Computed properties of Li2ZnMnO4 (P-6m2)

Li2ZnMnO4 was derived from Li2ZnVO4 (P-6m2; itself a randomly generated crystal) by replacing V by Mn.

Structure relaxed by PBE in the program VASP. Relaxed separately: the machine-learned potential PET-OMat-S.

Computing times, on virtual CPUs of a shared server
Method | k-points | One run
PBE (VASP) | 13×13×5 | 5.6 min on 2 CPUs
r2SCAN (VASP) | 13×13×5 | 27 min on 6 CPUs
PET-OMat-S | n/a | under 1 s on 1 CPU
One run is the wall time to compute the 8-atom cell from scratch, at fixed geometry with those k-points, plus any analysis of its bands, orbitals and charges, which differs between methods.

The density of states is a broadened average over interpolated bands, and can be 20% or more from the value at the Fermi level itself. PBE often misses the gap of magnetic compounds like this one. The formation energy's elemental references include antiferromagnetic fcc Mn. Bulk Li2ZnMnO4 was computed with parallel spins. At its relaxed geometry under PBE, one antiparallel start ends about 40 meV per magnetic atom higher, and no other order was tried.

The crystal is hexagonal (P-6m2). Its primitive cell in extended XYZ format, in Å:
8
Lattice="3.4139 0 0 -1.7069 2.9565 0 0 0 8.2552" pbc="T T T"
Li 0 1.971 2.029
Li 0 1.971 6.226
O 0 1.971 0
O 0 0 2.326
O 0 1.971 4.128
O 0 0 5.929
Mn 0 0 4.128
Zn 0 0 0

Property | PBE | PET-OMat-S
Formation energy (eV/atom) | −1.657 | n/a
Spin moment per atom (μB) | 0.37 | n/a
Volume per atom (Å³) | 10.42 | 10.57
Bulk modulus (GPa) | n/a | 101
Density of states at E_F (states/eV per atom) | 0.49 | n/a

It has no band gap in PBE, and the states at the Fermi level are mainly Mn d and O p.

At 0 K, PET-OMat-S finds no imaginary vibration in a supercell of 32 atoms.